Relaxed structures from a DFT study of these cases:
- PH3 adsorbed on amorphous Si3N4 with 4.3 NH2 and 4.3 NH per nm²
- the reaction PH3 → PH2* + H* (with the H going to the surface's N, opening one of the surface's Si-N bonds) on amorphous Si3N4 with 4.3 NH2 and 4.3 NH per nm²
- the reaction N-H* + PH3 → N-PH2* + H2 on amorphous Si3N4 with 4.3 NH2 and 4.3 NH per nm²

They can include metastable forms and reference structures, such as a clean host or a free molecule. Learned potentials proposed many of the starting structures, and made any amorphous part.

A slab (H31N46PSi31), relaxed in r2SCAN+rVV10 with the first 39 atoms held:
109
Lattice="10.7284 0 0 0.5929 10.8538 0 0 0 27.5" pbc="T T F"
H 2.188 4.547 6
H 5.754 2.33 6.18
H 10.494 4.26 6.169
H 3.997 7.335 6.398
H 6.981 8.052 6.418
H 3.483 2.948 6.589
H 6.258 10.457 6.727
H 5.228 4.858 6.786
Si 1.007 4.578 6.898
H 1.956 8.568 7.009
H 10.335 1.802 7.178
N 3.734 6.919 7.282
Si 5.192 1.868 7.478
N 3.711 2.662 7.536
N 8.811 6.255 7.483
H 2.967 10.382 7.474
N 5.474 0.144 7.553
H 8.732 0.884 7.606
H 11.187 8.916 7.608
N 0.959 6.191 7.706
Si 7.428 7.49 7.714
N 8.138 0.096 7.828
Si 4.791 5.75 7.882
Si 2.231 7.385 7.867
N 10.335 8.554 8.019
N 1.193 3.546 8.276
Si 10.277 6.88 8.401
N 3.258 10.443 8.433
Si 10.619 2.415 8.501
N 6.178 6.616 8.522
Si 6.696 0.455 8.708
N 6.376 2.136 8.84
Si 2.89 3.427 8.774
Si 9.291 9.658 8.783
Si 8.696 4.95 8.914
N 7.897 8.588 8.904
N 9.094 3.269 8.985
N 3.942 4.813 9.137
N 2.371 7.853 9.543
Si 2.261 0.795 9.616
N 0.539 1.14 9.566
Si 3.485 9.261 9.629
Si 7.497 3.029 9.839
N 9.803 5.959 9.787
N 7.274 4.74 9.891
N 3.08 2.259 9.994
N 4.979 8.626 10.001
Si 6.638 8.915 10.039
Si 6.425 6.2 10.217
N 7.099 10.53 10.34
N 9.643 10.526 10.315
Si 3.917 5.099 10.822
N 3.423 10.558 10.808
Si 10.522 0.272 10.901
Si 1.962 7.068 11.099
N 7.038 7.589 11.099
N 5.012 6.284 11.248
N 2.291 5.346 11.264
Si 10.035 5.741 11.45
N 7.788 2.46 11.461
Si 8.42 10.342 11.506
Si 3.652 2.448 11.617
N 4.633 3.793 11.594
Si 4.7 7.944 11.616
N 0.96 9.685 11.613
N 10.528 4.113 11.837
N 11.107 7.055 11.756
N 3.031 7.993 12.141
N 4.736 1.269 12.239
N 10.476 1.354 12.281
Si 9.432 2.776 12.283
Si 4.374 10.706 12.263
Si 1.469 4.263 12.396
Si 10.633 8.575 12.416
N 8.957 8.869 12.37
Si 6.442 1.779 12.539
H 5.075 4.029 12.476
N 8.719 6.021 12.508
Si 7.919 7.512 12.548
N 2.223 2.694 12.573
N 5.26 9.278 12.588
Si 2.143 9.366 12.835
N 7.372 0.39 12.896
Si 1.271 1.404 13.228
H 8.605 5.339 13.25
N 2.939 10.831 13.318
H 5.744 9.108 13.463
H 7.768 10.643 13.684
N 6.189 2.854 13.843
N 9.001 3.198 13.916
N 0.86 8.799 13.874
N 1.622 4.981 13.953
N 7.056 7.655 14.045
H 1.315 5.937 14.058
H 6.898 3.48 14.189
H 6.47 6.88 14.328
H 8.549 2.445 14.424
H 5.35 2.804 14.395
H 9.848 3.422 14.431
H 0.979 8.099 14.592
H 1.35 4.415 14.745
N 0.815 1.87 14.834
H 7.636 7.94 14.827
H 9.07 0.008 14.992
H 10.784 1.328 15.228
H 1.596 1.811 15.478
P 9.462 9.933 16.04
H 10.79 10.013 16.524
H 8.371 0.046 16.959

A slab (H31N46PSi31), relaxed in r2SCAN+rVV10 with the first 39 atoms held:
109
Lattice="10.7284 0 0 0.5929 10.8538 0 0 0 27.5" pbc="T T F"
H 2.188 4.547 6
H 5.754 2.33 6.18
H 10.494 4.26 6.169
H 3.997 7.335 6.398
H 6.981 8.052 6.418
H 3.483 2.948 6.589
H 6.258 10.457 6.727
H 5.228 4.858 6.786
Si 1.007 4.578 6.898
H 1.956 8.568 7.009
H 10.335 1.802 7.178
N 3.734 6.919 7.282
Si 5.192 1.868 7.478
N 3.711 2.662 7.536
N 8.811 6.255 7.483
H 2.967 10.382 7.474
N 5.474 0.144 7.553
H 8.732 0.884 7.606
H 11.187 8.916 7.608
N 0.959 6.191 7.706
Si 7.428 7.49 7.714
N 8.138 0.096 7.828
Si 4.791 5.75 7.882
Si 2.231 7.385 7.867
N 10.335 8.554 8.019
N 1.193 3.546 8.276
Si 10.277 6.88 8.401
N 3.258 10.443 8.433
Si 10.619 2.415 8.501
N 6.178 6.616 8.522
Si 6.696 0.455 8.708
N 6.376 2.136 8.84
Si 2.89 3.427 8.774
Si 9.291 9.658 8.783
Si 8.696 4.95 8.914
N 7.897 8.588 8.904
N 9.094 3.269 8.985
N 3.942 4.813 9.137
N 2.371 7.853 9.543
Si 2.262 0.795 9.616
N 0.54 1.138 9.561
Si 3.486 9.261 9.629
Si 7.496 3.029 9.838
N 9.8 5.963 9.787
N 7.275 4.741 9.894
N 3.075 2.262 9.999
N 4.98 8.625 9.998
Si 6.638 8.918 10.039
Si 6.424 6.2 10.217
N 7.103 10.531 10.343
N 9.647 10.524 10.313
Si 3.921 5.095 10.823
N 3.428 10.559 10.807
Si 10.528 0.267 10.897
Si 1.966 7.068 11.102
N 7.032 7.592 11.103
N 5.012 6.284 11.248
N 2.297 5.345 11.275
Si 10.035 5.743 11.448
N 7.788 2.455 11.456
Si 8.428 10.338 11.506
Si 3.656 2.45 11.622
N 4.64 3.79 11.59
Si 4.704 7.946 11.615
N 0.967 9.681 11.607
N 10.523 4.109 11.814
N 11.112 7.05 11.76
N 3.036 7.994 12.141
N 4.741 1.268 12.239
N 10.485 1.355 12.271
Si 9.434 2.77 12.271
Si 4.377 10.706 12.263
Si 1.456 4.261 12.387
Si 10.641 8.575 12.418
N 8.966 8.863 12.362
Si 6.451 1.769 12.54
H 5.106 4.008 12.465
N 8.73 6.028 12.519
Si 7.922 7.515 12.544
N 2.228 2.706 12.585
N 5.258 9.278 12.589
Si 2.146 9.369 12.837
N 7.385 0.384 12.897
Si 1.274 1.405 13.228
H 8.57 5.321 13.227
N 2.942 10.835 13.314
H 5.791 9.129 13.44
H 7.848 10.663 13.717
N 6.196 2.858 13.831
N 9.007 3.196 13.905
N 0.861 8.814 13.874
N 1.531 4.986 13.956
H 4.469 5.599 14.038
H 1.094 5.893 14.049
N 7.056 7.68 14.04
H 6.926 3.45 14.196
H 6.378 6.967 14.283
H 8.573 2.431 14.412
H 5.394 2.753 14.432
H 9.856 3.424 14.414
H 0.973 8.142 14.619
H 1.269 4.38 14.724
N 0.799 1.854 14.832
H 7.656 7.835 14.84
H 10.786 1.275 15.211
P 4.238 5.176 15.37
H 1.578 1.817 15.481
H 3.603 6.387 15.746
H 5.52 5.613 15.833

A slab (H31N46PSi31), relaxed in r2SCAN+rVV10 with the first 39 atoms held:
109
Lattice="10.7284 0 0 0.5929 10.8538 0 0 0 27.5" pbc="T T F"
H 2.188 4.547 6
H 5.754 2.33 6.18
H 10.494 4.26 6.169
H 3.997 7.335 6.398
H 6.981 8.052 6.418
H 3.483 2.948 6.589
H 6.258 10.457 6.727
H 5.228 4.858 6.786
Si 1.007 4.578 6.898
H 1.956 8.568 7.009
H 10.335 1.802 7.178
N 3.734 6.919 7.282
Si 5.192 1.868 7.478
N 3.711 2.662 7.536
N 8.811 6.255 7.483
H 2.967 10.382 7.474
N 5.474 0.144 7.553
H 8.732 0.884 7.606
H 11.187 8.916 7.608
N 0.959 6.191 7.706
Si 7.428 7.49 7.714
N 8.138 0.096 7.828
Si 4.791 5.75 7.882
Si 2.231 7.385 7.867
N 10.335 8.554 8.019
N 1.193 3.546 8.276
Si 10.277 6.88 8.401
N 3.258 10.443 8.433
Si 10.619 2.415 8.501
N 6.178 6.616 8.522
Si 6.696 0.455 8.708
N 6.376 2.136 8.84
Si 2.89 3.427 8.774
Si 9.291 9.658 8.783
Si 8.696 4.95 8.914
N 7.897 8.588 8.904
N 9.094 3.269 8.985
N 3.942 4.813 9.137
N 2.371 7.853 9.543
Si 2.261 0.795 9.617
N 0.539 1.138 9.562
Si 3.486 9.261 9.63
Si 7.496 3.029 9.838
N 9.803 5.961 9.785
N 7.273 4.74 9.889
N 3.077 2.262 9.998
N 4.98 8.627 10.003
Si 6.64 8.916 10.04
Si 6.425 6.199 10.216
N 7.101 10.53 10.344
N 9.643 10.52 10.316
Si 3.917 5.099 10.822
N 3.425 10.559 10.808
Si 10.523 0.269 10.898
Si 1.961 7.07 11.102
N 7.04 7.587 11.097
N 5.012 6.284 11.247
N 2.293 5.347 11.272
Si 10.037 5.74 11.445
N 7.786 2.461 11.458
Si 8.422 10.338 11.51
Si 3.654 2.448 11.622
N 4.634 3.795 11.6
Si 4.702 7.944 11.617
N 0.962 9.682 11.611
N 10.529 4.108 11.816
N 11.107 7.053 11.763
N 3.033 7.996 12.14
N 4.74 1.268 12.237
N 10.48 1.357 12.27
Si 9.43 2.775 12.274
Si 4.378 10.705 12.264
Si 1.461 4.257 12.387
Si 10.635 8.576 12.424
N 8.957 8.864 12.376
Si 6.447 1.776 12.546
H 5.061 4.05 12.483
N 8.721 6.012 12.502
Si 7.924 7.504 12.542
N 2.226 2.697 12.583
N 5.263 9.276 12.591
Si 2.142 9.37 12.838
N 7.384 0.391 12.895
Si 1.268 1.399 13.226
H 8.605 5.321 13.236
N 2.943 10.833 13.317
H 5.73 9.103 13.475
H 7.865 10.687 13.728
N 6.202 2.817 13.878
N 9 3.223 13.898
N 0.859 8.813 13.877
N 1.566 4.963 13.961
N 7.055 7.614 14.043
H 6.843 3.547 14.142
H 1.137 5.87 14.081
H 5.303 2.878 14.328
H 6.558 6.778 14.331
H 8.493 2.511 14.412
H 9.845 3.42 14.426
H 3.567 7.03 14.617
H 0.969 8.149 14.629
H 1.318 4.344 14.723
N 0.782 1.83 14.834
H 7.623 7.927 14.821
H 10.715 1.295 15.163
P 4.216 6.084 15.445
H 1.532 1.704 15.504
H 3.099 5.854 16.282
H 4.776 7.068 16.309

A slab (H31N46PSi31), relaxed in r2SCAN+rVV10 with the first 39 atoms held:
109
Lattice="10.7284 0 0 0.5929 10.8538 0 0 0 27.5" pbc="T T F"
H 2.188 4.547 6
H 5.754 2.33 6.18
H 10.494 4.26 6.169
H 3.997 7.335 6.398
H 6.981 8.052 6.418
H 3.483 2.948 6.589
H 6.258 10.457 6.727
H 5.228 4.858 6.786
Si 1.007 4.578 6.898
H 1.956 8.568 7.009
H 10.335 1.802 7.178
N 3.734 6.919 7.282
Si 5.192 1.868 7.478
N 3.711 2.662 7.536
N 8.811 6.255 7.483
H 2.967 10.382 7.474
N 5.474 0.144 7.553
H 8.732 0.884 7.606
H 11.187 8.916 7.608
N 0.959 6.191 7.706
Si 7.428 7.49 7.714
N 8.138 0.096 7.828
Si 4.791 5.75 7.882
Si 2.231 7.385 7.867
N 10.335 8.554 8.019
N 1.193 3.546 8.276
Si 10.277 6.88 8.401
N 3.258 10.443 8.433
Si 10.619 2.415 8.501
N 6.178 6.616 8.522
Si 6.696 0.455 8.708
N 6.376 2.136 8.84
Si 2.89 3.427 8.774
Si 9.291 9.658 8.783
Si 8.696 4.95 8.914
N 7.897 8.588 8.904
N 9.094 3.269 8.985
N 3.942 4.813 9.137
N 2.371 7.853 9.543
Si 2.262 0.795 9.617
N 0.54 1.138 9.562
Si 3.486 9.261 9.629
Si 7.496 3.029 9.838
N 9.802 5.962 9.785
N 7.274 4.741 9.891
N 3.077 2.263 9.999
N 4.98 8.626 10.002
Si 6.639 8.917 10.04
Si 6.425 6.2 10.216
N 7.101 10.53 10.344
N 9.644 10.522 10.315
Si 3.917 5.099 10.822
N 3.426 10.559 10.808
Si 10.523 0.269 10.898
Si 1.962 7.07 11.102
N 7.038 7.588 11.098
N 5.012 6.284 11.247
N 2.293 5.347 11.272
Si 10.037 5.741 11.445
N 7.785 2.461 11.459
Si 8.423 10.34 11.51
Si 3.654 2.448 11.623
N 4.634 3.795 11.603
Si 4.702 7.944 11.617
N 0.963 9.683 11.611
N 10.528 4.109 11.815
N 11.108 7.053 11.762
N 3.033 7.996 12.14
N 4.739 1.268 12.238
N 10.48 1.357 12.269
Si 9.429 2.775 12.273
Si 4.378 10.705 12.264
Si 1.459 4.257 12.387
Si 10.636 8.576 12.423
N 8.959 8.865 12.373
Si 6.446 1.775 12.548
H 5.054 4.057 12.486
N 8.724 6.017 12.506
Si 7.924 7.507 12.542
N 2.225 2.698 12.585
N 5.26 9.276 12.591
Si 2.143 9.37 12.836
N 7.383 0.39 12.895
Si 1.267 1.399 13.227
H 8.596 5.32 13.233
N 2.943 10.833 13.316
H 5.752 9.109 13.462
H 7.863 10.685 13.728
N 6.204 2.809 13.887
N 9.001 3.223 13.897
N 0.86 8.813 13.876
N 1.56 4.964 13.961
N 7.051 7.629 14.039
H 6.834 3.555 14.134
H 1.115 5.864 14.079
H 5.294 2.89 14.31
H 6.498 6.82 14.3
H 8.49 2.517 14.414
H 9.844 3.425 14.425
H 0.97 8.146 14.626
H 1.313 4.341 14.721
H 3.497 7.081 14.723
N 0.778 1.824 14.834
H 7.63 7.886 14.829
H 10.704 1.295 15.156
P 4.209 6.088 15.434
H 1.523 1.686 15.508
H 3.14 5.75 16.298
H 4.782 7.01 16.357

A slab (H31N46PSi31), relaxed in r2SCAN+rVV10 with the first 39 atoms held:
109
Lattice="10.7284 0 0 0.5929 10.8538 0 0 0 27.5" pbc="T T F"
H 2.188 4.547 6
H 5.754 2.33 6.18
H 10.494 4.26 6.169
H 3.997 7.335 6.398
H 6.981 8.052 6.418
H 3.483 2.948 6.589
H 6.258 10.457 6.727
H 5.228 4.858 6.786
Si 1.007 4.578 6.898
H 1.956 8.568 7.009
H 10.335 1.802 7.178
N 3.734 6.919 7.282
Si 5.192 1.868 7.478
N 3.711 2.662 7.536
N 8.811 6.255 7.483
H 2.967 10.382 7.474
N 5.474 0.144 7.553
H 8.732 0.884 7.606
H 11.187 8.916 7.608
N 0.959 6.191 7.706
Si 7.428 7.49 7.714
N 8.138 0.096 7.828
Si 4.791 5.75 7.882
Si 2.231 7.385 7.867
N 10.335 8.554 8.019
N 1.193 3.546 8.276
Si 10.277 6.88 8.401
N 3.258 10.443 8.433
Si 10.619 2.415 8.501
N 6.178 6.616 8.522
Si 6.696 0.455 8.708
N 6.376 2.136 8.84
Si 2.89 3.427 8.774
Si 9.291 9.658 8.783
Si 8.696 4.95 8.914
N 7.897 8.588 8.904
N 9.094 3.269 8.985
N 3.942 4.813 9.137
N 2.371 7.853 9.543
Si 2.262 0.795 9.616
N 0.54 1.138 9.561
Si 3.486 9.26 9.629
Si 7.496 3.029 9.838
N 9.801 5.963 9.787
N 7.275 4.741 9.894
N 3.075 2.262 9.999
N 4.98 8.625 9.998
Si 6.638 8.918 10.039
Si 6.423 6.2 10.216
N 7.102 10.531 10.344
N 9.646 10.524 10.313
Si 3.919 5.097 10.823
N 3.427 10.559 10.807
Si 10.527 0.268 10.896
Si 1.965 7.068 11.101
N 7.031 7.591 11.102
N 5.011 6.283 11.248
N 2.293 5.345 11.268
Si 10.036 5.743 11.448
N 7.787 2.457 11.457
Si 8.427 10.339 11.507
Si 3.654 2.449 11.622
N 4.635 3.791 11.593
Si 4.703 7.944 11.616
N 0.966 9.681 11.607
N 10.524 4.109 11.818
N 11.111 7.052 11.76
N 3.035 7.994 12.14
N 4.741 1.268 12.24
N 10.483 1.355 12.269
Si 9.434 2.771 12.272
Si 4.378 10.705 12.263
Si 1.459 4.26 12.387
Si 10.64 8.576 12.419
N 8.964 8.863 12.363
Si 6.45 1.771 12.54
H 5.099 4.016 12.468
N 8.731 6.028 12.517
Si 7.922 7.513 12.542
N 2.226 2.701 12.586
N 5.257 9.277 12.591
Si 2.146 9.369 12.836
N 7.384 0.386 12.898
Si 1.27 1.401 13.228
H 8.57 5.321 13.225
N 2.943 10.834 13.314
H 5.794 9.129 13.44
H 7.847 10.664 13.717
N 6.191 2.863 13.831
N 9.006 3.198 13.905
N 0.86 8.814 13.874
N 1.558 4.983 13.952
N 7.049 7.67 14.034
H 1.136 5.895 14.059
H 6.918 3.457 14.197
H 6.356 6.965 14.258
H 8.576 2.433 14.415
H 5.387 2.756 14.427
H 9.852 3.436 14.414
H 4.624 5.177 14.518
H 0.968 8.149 14.625
H 1.326 4.385 14.734
N 0.788 1.836 14.833
H 7.644 7.797 14.843
H 3.706 6.969 14.948
H 10.754 1.272 15.189
H 1.553 1.764 15.495
P 4.027 5.781 15.654
H 5.266 6.304 16.135

A slab (H31N46PSi31), relaxed in r2SCAN+rVV10 with the first 39 atoms held:
109
Lattice="10.7284 0 0 0.5929 10.8538 0 0 0 27.5" pbc="T T F"
H 2.188 4.547 6
H 5.754 2.33 6.18
H 10.494 4.26 6.169
H 3.997 7.335 6.398
H 6.981 8.052 6.418
H 3.483 2.948 6.589
H 6.258 10.457 6.727
H 5.228 4.858 6.786
Si 1.007 4.578 6.898
H 1.956 8.568 7.009
H 10.335 1.802 7.178
N 3.734 6.919 7.282
Si 5.192 1.868 7.478
N 3.711 2.662 7.536
N 8.811 6.255 7.483
H 2.967 10.382 7.474
N 5.474 0.144 7.553
H 8.732 0.884 7.606
H 11.187 8.916 7.608
N 0.959 6.191 7.706
Si 7.428 7.49 7.714
N 8.138 0.096 7.828
Si 4.791 5.75 7.882
Si 2.231 7.385 7.867
N 10.335 8.554 8.019
N 1.193 3.546 8.276
Si 10.277 6.88 8.401
N 3.258 10.443 8.433
Si 10.619 2.415 8.501
N 6.178 6.616 8.522
Si 6.696 0.455 8.708
N 6.376 2.136 8.84
Si 2.89 3.427 8.774
Si 9.291 9.658 8.783
Si 8.696 4.95 8.914
N 7.897 8.588 8.904
N 9.094 3.269 8.985
N 3.942 4.813 9.137
N 2.371 7.853 9.543
Si 2.262 0.795 9.616
N 0.54 1.138 9.56
Si 3.485 9.26 9.629
Si 7.496 3.029 9.838
N 9.801 5.962 9.787
N 7.275 4.741 9.893
N 3.076 2.262 9.999
N 4.98 8.626 9.997
Si 6.638 8.918 10.039
Si 6.423 6.2 10.216
N 7.102 10.531 10.344
N 9.645 10.524 10.313
Si 3.918 5.097 10.823
N 3.427 10.559 10.807
Si 10.526 0.268 10.896
Si 1.964 7.068 11.101
N 7.032 7.591 11.102
N 5.011 6.283 11.247
N 2.292 5.345 11.268
Si 10.037 5.743 11.448
N 7.786 2.458 11.458
Si 8.426 10.339 11.508
Si 3.653 2.449 11.624
N 4.633 3.793 11.597
Si 4.704 7.944 11.614
N 0.966 9.682 11.608
N 10.525 4.11 11.818
N 11.111 7.052 11.76
N 3.035 7.995 12.138
N 4.741 1.268 12.24
N 10.482 1.355 12.268
Si 9.434 2.772 12.272
Si 4.378 10.705 12.263
Si 1.459 4.259 12.389
Si 10.639 8.576 12.42
N 8.964 8.863 12.365
Si 6.449 1.773 12.54
H 5.087 4.021 12.476
N 8.73 6.027 12.516
Si 7.922 7.513 12.543
N 2.224 2.699 12.587
N 5.257 9.276 12.59
Si 2.145 9.369 12.835
N 7.384 0.387 12.898
Si 1.268 1.398 13.227
H 8.571 5.321 13.226
N 2.944 10.833 13.314
H 5.791 9.127 13.44
H 7.845 10.666 13.718
N 6.19 2.864 13.833
N 9.007 3.199 13.905
N 0.862 8.814 13.874
N 1.562 4.978 13.954
N 7.049 7.665 14.034
H 1.137 5.887 14.071
H 6.917 3.458 14.199
H 6.358 6.957 14.257
H 8.575 2.437 14.416
H 5.39 2.748 14.433
H 9.852 3.44 14.415
H 0.971 8.149 14.626
H 1.344 4.376 14.737
H 3.776 7.037 14.655
N 0.781 1.818 14.835
H 4.568 5.141 14.824
H 7.642 7.794 14.844
H 10.727 1.266 15.169
H 1.535 1.706 15.503
P 3.925 6.07 15.683
H 5.155 6.624 16.15

A slab (H31N46PSi31), relaxed in r2SCAN+rVV10 with the first 39 atoms held:
109
Lattice="10.7284 0 0 0.5929 10.8538 0 0 0 27.5" pbc="T T F"
H 2.188 4.547 6
H 5.754 2.33 6.18
H 10.494 4.26 6.169
H 3.997 7.335 6.398
H 6.981 8.052 6.418
H 3.483 2.948 6.589
H 6.258 10.457 6.727
H 5.228 4.858 6.786
Si 1.007 4.578 6.898
H 1.956 8.568 7.009
H 10.335 1.802 7.178
N 3.734 6.919 7.282
Si 5.192 1.868 7.478
N 3.711 2.662 7.536
N 8.811 6.255 7.483
H 2.967 10.382 7.474
N 5.474 0.144 7.553
H 8.732 0.884 7.606
H 11.187 8.916 7.608
N 0.959 6.191 7.706
Si 7.428 7.49 7.714
N 8.138 0.096 7.828
Si 4.791 5.75 7.882
Si 2.231 7.385 7.867
N 10.335 8.554 8.019
N 1.193 3.546 8.275
Si 10.277 6.88 8.401
N 3.258 10.443 8.433
Si 10.619 2.415 8.501
N 6.178 6.616 8.522
Si 6.696 0.455 8.708
N 6.376 2.136 8.839
Si 2.89 3.427 8.774
Si 9.291 9.658 8.783
Si 8.696 4.95 8.914
N 7.897 8.588 8.904
N 9.094 3.269 8.985
N 3.942 4.813 9.137
N 2.371 7.853 9.543
Si 2.223 0.795 9.613
N 0.512 1.111 9.606
Si 3.468 9.266 9.626
Si 7.5 3.032 9.828
N 9.806 5.961 9.783
N 7.266 4.739 9.875
N 3.06 2.257 9.993
N 4.978 8.676 9.988
Si 6.641 8.927 10.025
Si 6.41 6.192 10.207
N 7.144 10.536 10.328
N 9.738 10.404 10.373
Si 3.898 5.122 10.817
N 3.33 10.543 10.817
Si 10.563 0.204 11.052
Si 1.944 7.116 11.116
N 6.981 7.596 11.085
N 4.993 6.301 11.226
N 2.287 5.397 11.293
N 7.813 2.466 11.442
Si 10.025 5.762 11.447
Si 8.432 10.32 11.511
Si 3.655 2.481 11.603
N 4.634 3.822 11.572
Si 4.721 7.965 11.592
N 10.535 4.145 11.843
N 11.086 7.096 11.753
N 3.043 8.033 12.105
N 4.769 1.291 12.159
N 0.844 9.694 12.217
Si 4.383 10.75 12.219
N 10.518 1.414 12.292
Si 9.451 2.805 12.269
Si 1.461 4.319 12.412
N 8.655 5.999 12.441
N 8.831 8.858 12.366
Si 6.469 1.791 12.507
H 5.095 4.036 12.451
Si 7.838 7.482 12.54
N 2.248 2.768 12.585
Si 10.465 8.443 12.627
N 5.248 9.312 12.576
N 7.408 0.415 12.887
Si 2.316 9.357 13.065
Si 1.314 1.464 13.236
H 8.62 5.372 13.237
N 2.426 0.104 13.294
H 5.71 9.154 13.465
H 7.801 10.674 13.68
N 6.185 2.887 13.792
N 9.005 3.223 13.902
N 1.431 5.083 13.969
N 6.92 7.525 14.015
H 2.09 5.836 14.127
H 6.923 3.461 14.17
H 6.263 6.765 14.154
N 10.465 7.914 14.259
H 8.606 2.455 14.43
H 5.388 2.761 14.394
H 9.817 3.556 14.412
H 10.93 7.055 14.522
N 0.823 1.855 14.849
H 1.466 4.44 14.751
H 7.517 7.573 14.832
H 10.189 8.481 15.043
H 10.671 1.453 15.141
P 2.466 8.456 15.154
H 3.735 9.084 15.345
H 1.523 1.641 15.549
H 1.779 9.505 15.825

A slab (H28N46Si31), relaxed in r2SCAN+rVV10 with the first 39 atoms held:
105
Lattice="10.7284 0 0 0.5929 10.8538 0 0 0 27.5" pbc="T T F"
H 2.188 4.547 6
H 5.754 2.33 6.18
H 10.494 4.26 6.169
H 3.997 7.335 6.398
H 6.981 8.052 6.418
H 3.483 2.948 6.589
H 6.258 10.457 6.727
H 5.228 4.858 6.786
Si 1.007 4.578 6.898
H 1.956 8.568 7.009
H 10.335 1.802 7.178
N 3.734 6.919 7.282
Si 5.192 1.868 7.478
N 3.711 2.662 7.536
N 8.811 6.255 7.483
H 2.967 10.382 7.474
N 5.474 0.144 7.553
H 8.732 0.884 7.606
H 11.187 8.916 7.608
N 0.959 6.191 7.706
Si 7.428 7.49 7.714
N 8.138 0.096 7.828
Si 4.791 5.75 7.882
Si 2.231 7.385 7.867
N 10.335 8.554 8.019
N 1.193 3.546 8.276
Si 10.277 6.88 8.401
N 3.258 10.443 8.433
Si 10.619 2.415 8.501
N 6.178 6.616 8.522
Si 6.696 0.455 8.708
N 6.376 2.136 8.84
Si 2.89 3.427 8.774
Si 9.291 9.658 8.783
Si 8.696 4.95 8.914
N 7.897 8.588 8.904
N 9.094 3.269 8.985
N 3.942 4.813 9.137
N 2.371 7.853 9.543
Si 2.262 0.795 9.616
N 0.54 1.138 9.561
Si 3.485 9.262 9.629
Si 7.499 3.027 9.839
N 9.797 5.968 9.783
N 7.276 4.74 9.897
N 3.079 2.261 9.998
N 4.979 8.625 9.998
Si 6.638 8.918 10.039
Si 6.423 6.199 10.215
N 7.103 10.531 10.344
N 9.648 10.523 10.317
Si 3.923 5.091 10.825
N 3.428 10.559 10.807
Si 10.532 0.269 10.904
Si 1.964 7.063 11.103
N 7.034 7.589 11.097
N 5.012 6.282 11.248
N 2.299 5.339 11.284
Si 10.029 5.745 11.439
N 7.795 2.451 11.458
Si 8.427 10.339 11.509
Si 3.658 2.449 11.622
N 4.644 3.788 11.593
Si 4.701 7.944 11.613
N 0.962 9.672 11.606
N 10.511 4.111 11.792
N 11.108 7.046 11.761
N 3.034 7.986 12.144
N 4.74 1.268 12.246
N 10.505 1.354 12.278
Si 9.448 2.756 12.273
Si 4.375 10.704 12.267
Si 1.429 4.24 12.369
Si 10.635 8.572 12.42
N 8.957 8.86 12.372
Si 6.454 1.771 12.542
H 5.112 4.003 12.47
N 8.733 6.03 12.52
Si 7.915 7.511 12.542
N 2.227 2.71 12.579
N 5.263 9.276 12.584
Si 2.14 9.36 12.834
N 7.39 0.386 12.901
H 8.518 5.301 13.189
Si 1.307 1.401 13.275
N 2.939 10.813 13.316
H 5.752 9.116 13.458
H 7.86 10.667 13.723
N 6.212 2.889 13.818
N 9.058 3.216 13.91
N 0.857 8.804 13.874
N 1.304 4.843 14.001
N 7.027 7.629 14.033
H 0.976 5.799 14.069
H 7.019 3.364 14.201
H 6.388 6.87 14.239
H 9.841 3.724 14.31
H 8.848 2.432 14.518
H 5.484 2.698 14.49
H 2.156 4.755 14.54
H 0.968 8.13 14.617
H 7.615 7.777 14.843
N 1.02 1.765 14.919
H 0.737 2.697 15.175
H 0.594 1.061 15.502
